Crystal record: Lu3InS6 (R-3)

This crystal was modelled from Lu3ScO6 (R-3; itself a constructed crystal) by replacing Sc by In, then replacing O by S.

Method
VASP relaxed the cell in r2SCAN, with PBE PAW potentials (S, In_d, Lu), a 520 eV cutoff, Gaussian smearing of 0.02 eV. That geometry also served for the hybrid HSE06 (VASP). A copy was also relaxed with PBEsol (VASP) and the machine-learned potential MACE-MPA-0.

Computing times, on virtual CPUs of a shared Intel Xeon server
Method | k-points | One run
r2SCAN (VASP) | 3×3×3 | 3.6 min on 12 CPUs
PBEsol (VASP) | 3×3×3 | 3.9 min on 6 CPUs
r2SCAN+D3(BJ) (VASP) | 3×3×3 | 9.9 min on 4 CPUs
HSE06 (VASP) | 2×2×2 | 14 min on 16 CPUs
MACE-MPA-0 | n/a | under 1 s on 1 CPU
One run is the wall time to compute the 20-atom cell from scratch, at fixed geometry with those k-points, plus any analysis of its bands, orbitals and charges, which differs between methods.

The formation energy's elemental references include the S8 molecule.

Structure
Trigonal, R-3 (No. 148, hexagonal axes), with a = 11.140 Å, c = 13.351 Å
S 18f (0.0185, 0.2101, 0.3984), 18f (0.1910, 0.1605, 0.1246)
In 3a (0, 0, 0), 3b (0, 0, 1/2)
Lu 18f (0.0492, 0.2698, 0.2045)

Lu has 6 S at 2.65 to 2.77 Å; In has 6 S at 2.59 to 2.62 Å.

Properties
Property | Method and value
Band gap (eV) | r2SCAN gives 2.22, HSE06 gives 2.80, PBEsol gives 1.70
Formation energy (eV/atom) | r2SCAN gives −1.892, PBEsol gives −1.631, MACE-MPA-0 gives −1.641
Volume per atom (Å³) | r2SCAN gives 23.91, PBEsol gives 23.28, MACE-MPA-0 gives 24.01
Harmonic-mean electron mass (m_e) | r2SCAN gives 0.741, PBEsol gives 0.685
Harmonic-mean hole mass (m_e) | r2SCAN gives 2.24, PBEsol gives 1.64

In r2SCAN the gap is nearly direct; the valence edge is mainly S p; the conduction edge is mainly In s and Lu d.

Stability
At 0 K, MACE-MPA-0 finds no imaginary vibration at the zone centre.